Relaxed structures: Immm K2PtS2(001) on I-42d AgInSe2(110)

4 cells of K2PtS2(001) on 2 of AgInSe2(110), with [100] along [1-11]; the film is strained by +2.9% and −2.6% in the plane and +0.3% along its normal. The learned potential PET-MAD placed the film on the substrate, for up to three pairs of terminations. DFT then relaxed up to 6 Å on each side of the interface, with the rest of the substrate held and the rest of the film rigid, and the same atoms of each slab alone.

The interface (22 Ag, 22 In, 40 K, 20 Pt, 40 S and 44 Se atoms), relaxed in r2SCAN+rVV10:
188
Lattice="7.312 0 0 2.9604 13.9615 0 0 0 60.48" pbc="T T F"
Se 2.698 6.185 7.05
Se 7.834 13.165 7.05
Se 7.332 2.693 7.598
Se 5.156 9.674 7.598
In 6.842 0.235 8.18
Ag 2.326 3.939 8.223
In 4.666 7.216 8.18
Ag 7.462 10.92 8.223
Ag 1.826 6.789 9.428
Ag 6.963 13.77 9.428
In 6.206 3.61 9.731
Se 6.456 6.192 9.723
In 4.03 10.591 9.731
Se 4.28 13.173 9.723
Se 3.831 2.529 9.805
Se 8.967 9.51 9.805
Ag 7.294 0.004 11.878
Se 7.407 2.654 11.853
In 2.56 3.462 11.875
Se 2.64 6.073 11.868
Ag 5.119 6.985 11.878
Se 5.231 9.635 11.853
In 7.696 10.443 11.875
Se 7.776 13.054 11.868
In 3.656 0 14.039
Se 3.74 2.599 14.016
Ag 6.224 3.49 14.039
In 1.48 6.981 14.039
Se 8.877 9.58 14.016
Ag 4.048 10.471 14.039
Se 6.336 6.127 14.062
Se 4.16 13.107 14.062
In 0 0 16.205
Se 7.396 2.599 16.228
Ag 2.568 3.49 16.205
Se 2.68 6.127 16.182
In 5.136 6.981 16.205
Se 5.221 9.58 16.228
Ag 7.704 10.471 16.205
Se 7.816 13.107 16.182
Se 6.309 6.09 18.349
Se 4.133 13.07 18.349
Ag 3.656 0 18.372
Se 3.768 2.636 18.395
In 6.224 3.49 18.372
Ag 1.48 6.981 18.372
Se 8.904 9.617 18.395
In 4.048 10.471 18.372
Ag 0 0 20.539
Se 7.424 2.636 20.516
In 2.568 3.49 20.539
Ag 5.136 6.981 20.539
Se 5.248 9.617 20.516
In 7.704 10.471 20.539
Se 2.653 6.09 20.562
Se 7.789 13.07 20.562
In 3.656 0 22.705
Se 3.74 2.599 22.682
Ag 6.224 3.49 22.705
Se 6.336 6.127 22.728
In 1.48 6.981 22.705
Se 8.877 9.58 22.682
Ag 4.048 10.471 22.705
Se 4.16 13.107 22.728
Se 7.492 2.579 24.797
In 5.141 7.018 24.847
Se 7.855 13.016 24.821
Se 2.675 6.172 24.887
Se 5.159 9.611 24.939
Ag 7.712 10.344 24.935
In 2.981 13.953 24.866
Ag 2.682 3.507 24.981
In 6.17 3.407 26.873
Se 6.387 6.037 26.94
Se 3.893 2.246 27.004
Se 4.213 13.012 26.97
In 3.869 10.425 27.068
Se 8.759 9.452 27.225
Ag 6.968 13.502 27.262
Ag 1.754 6.784 27.405
In 2.225 4.073 27.917
Ag 4.534 7.222 28.412
Ag 6.701 0.011 28.482
In 7.189 10.93 28.701
Se 7.52 2.588 28.927
Se 5.021 9.661 29.271
Se 2.836 5.842 29.751
Se 7.619 13.153 29.776
K 6.846 5.597 30.382
K 2.378 1.469 31.29
K 2.176 8.686 31.36
K 5.99 1.649 31.604
S 7.304 10.659 32.998
S 4.002 3.595 33.146
S 3.984 6.599 33.091
Pt 5.452 12.151 33.141
S 7.663 3.628 33.198
Pt 2.17 5.119 33.152
Pt 5.808 5.118 33.213
S 7.651 6.652 33.196
S 3.623 10.677 33.168
Pt 9.103 12.169 33.154
S 7.25 13.649 33.205
S 3.619 13.668 33.212
K 5.639 8.67 34.75
K 2.324 1.683 34.971
K 5.98 1.662 35.01
K 1.976 8.665 34.953
K 3.971 5.158 36.011
K 7.644 5.167 36.025
K 3.638 12.132 36.019
K 7.292 12.095 35.993
S 2.345 0.146 37.814
S 6.001 0.146 37.814
Pt 0.498 1.664 37.815
Pt 4.154 1.664 37.815
S 2.307 3.18 37.816
S 5.963 3.18 37.816
S 1.997 7.127 37.814
S 5.653 7.127 37.814
Pt 3.806 8.644 37.815
Pt 7.462 8.644 37.815
S 5.616 10.161 37.816
S 9.272 10.161 37.816
K 3.98 5.154 39.614
K 7.636 5.154 39.614
K 3.632 12.135 39.614
K 7.288 12.135 39.614
K 2.325 1.664 40.684
K 5.981 1.664 40.684
K 1.978 8.644 40.684
K 5.634 8.644 40.684
S 3.999 3.637 42.482
S 7.655 3.637 42.482
Pt 2.152 5.154 42.483
Pt 5.808 5.154 42.483
S 3.961 6.671 42.484
S 7.617 6.671 42.484
S 3.651 10.618 42.482
S 7.307 10.618 42.482
Pt 5.46 12.135 42.483
Pt 9.116 12.135 42.483
S 3.614 13.651 42.484
S 7.27 13.651 42.484
K 2.326 1.664 44.282
K 5.982 1.664 44.282
K 1.978 8.645 44.282
K 5.634 8.645 44.282
K 3.98 5.154 45.353
K 7.636 5.154 45.353
K 3.632 12.135 45.353
K 7.288 12.135 45.353
S 2.345 0.146 47.15
S 6.001 0.146 47.15
Pt 0.498 1.664 47.151
Pt 4.154 1.664 47.151
S 2.307 3.18 47.153
S 5.963 3.18 47.153
S 1.997 7.127 47.15
S 5.653 7.127 47.15
Pt 3.806 8.644 47.151
Pt 7.462 8.644 47.151
S 5.616 10.161 47.153
S 9.272 10.161 47.153
K 3.981 5.155 48.981
K 7.637 5.155 48.981
K 3.633 12.136 48.981
K 7.289 12.136 48.981
K 2.318 1.666 49.972
K 5.974 1.666 49.972
K 1.971 8.647 49.972
K 5.627 8.647 49.972
S 3.997 3.64 51.864
S 7.653 3.64 51.864
Pt 2.148 5.154 51.868
Pt 5.804 5.154 51.868
S 3.956 6.667 51.863
S 7.612 6.667 51.863
S 3.649 10.621 51.864
S 7.305 10.621 51.864
Pt 5.457 12.135 51.868
Pt 9.113 12.135 51.868
S 3.609 13.648 51.863
S 7.265 13.648 51.863
K 2.328 1.663 53.409
K 5.984 1.663 53.409
K 1.981 8.644 53.409
K 5.637 8.644 53.409

The strained slab of Immm K2PtS2(001) alone (40 K, 20 Pt and 40 S atoms), relaxed in r2SCAN+rVV10:
100
Lattice="7.312 0 0 2.9604 13.9615 0 0 0 35.84" pbc="T T F"
K 2.333 1.65 7.002
K 5.991 1.655 7.007
K 1.985 8.635 7.007
K 5.642 8.633 7
S 4.001 3.632 8.538
S 7.657 3.631 8.541
Pt 2.154 5.145 8.538
Pt 5.809 5.144 8.538
S 3.962 6.659 8.544
S 7.617 6.66 8.546
S 3.655 10.611 8.542
S 7.31 10.612 8.538
Pt 5.462 12.125 8.539
Pt 9.118 12.125 8.538
S 3.615 13.639 8.547
S 7.271 13.639 8.543
K 5.991 1.649 10.427
K 2.33 1.661 10.426
K 1.98 8.634 10.426
K 5.634 8.637 10.424
K 3.987 5.147 11.417
K 7.643 5.144 11.42
K 3.638 12.128 11.42
K 7.299 12.118 11.416
S 2.351 0.136 13.245
S 6.007 0.136 13.245
Pt 0.504 1.653 13.246
Pt 4.16 1.653 13.246
S 2.313 3.17 13.247
S 5.969 3.17 13.247
S 2.003 7.117 13.245
S 5.659 7.117 13.245
Pt 3.812 8.634 13.246
Pt 7.468 8.634 13.246
S 5.622 10.151 13.247
S 9.278 10.151 13.247
K 3.986 5.144 15.045
K 7.642 5.144 15.045
K 3.638 12.125 15.045
K 7.294 12.125 15.045
K 2.332 1.653 16.115
K 5.987 1.653 16.115
K 1.984 8.634 16.115
K 5.64 8.634 16.115
S 4.005 3.627 17.913
S 7.661 3.627 17.913
Pt 2.158 5.144 17.914
Pt 5.814 5.144 17.914
S 3.967 6.66 17.915
S 7.623 6.66 17.915
S 3.657 10.607 17.913
S 7.313 10.607 17.913
Pt 5.466 12.124 17.914
Pt 9.122 12.124 17.914
S 3.62 13.641 17.915
S 7.276 13.641 17.915
K 2.332 1.654 19.713
K 5.988 1.654 19.713
K 1.984 8.634 19.713
K 5.64 8.634 19.713
K 3.986 5.144 20.783
K 7.642 5.144 20.783
K 3.638 12.124 20.783
K 7.294 12.124 20.783
S 2.351 0.136 22.581
S 6.007 0.136 22.581
Pt 0.504 1.653 22.582
Pt 4.16 1.653 22.582
S 2.313 3.17 22.583
S 5.969 3.17 22.583
S 2.003 7.117 22.581
S 5.659 7.117 22.581
Pt 3.812 8.634 22.582
Pt 7.468 8.634 22.582
S 5.622 10.151 22.583
S 9.278 10.151 22.583
K 3.987 5.145 24.411
K 7.643 5.145 24.411
K 3.639 12.125 24.411
K 7.295 12.125 24.411
K 2.324 1.656 25.403
K 5.98 1.656 25.403
K 1.977 8.636 25.403
K 5.633 8.636 25.403
S 4.003 3.63 27.295
S 7.659 3.63 27.295
Pt 2.155 5.144 27.299
Pt 5.811 5.144 27.299
S 3.962 6.657 27.294
S 7.618 6.657 27.294
S 3.655 10.611 27.295
S 7.311 10.611 27.295
Pt 5.463 12.124 27.299
Pt 9.119 12.124 27.299
S 3.615 13.637 27.294
S 7.271 13.637 27.294
K 2.334 1.653 28.84
K 5.99 1.653 28.84
K 1.987 8.634 28.84
K 5.643 8.634 28.84
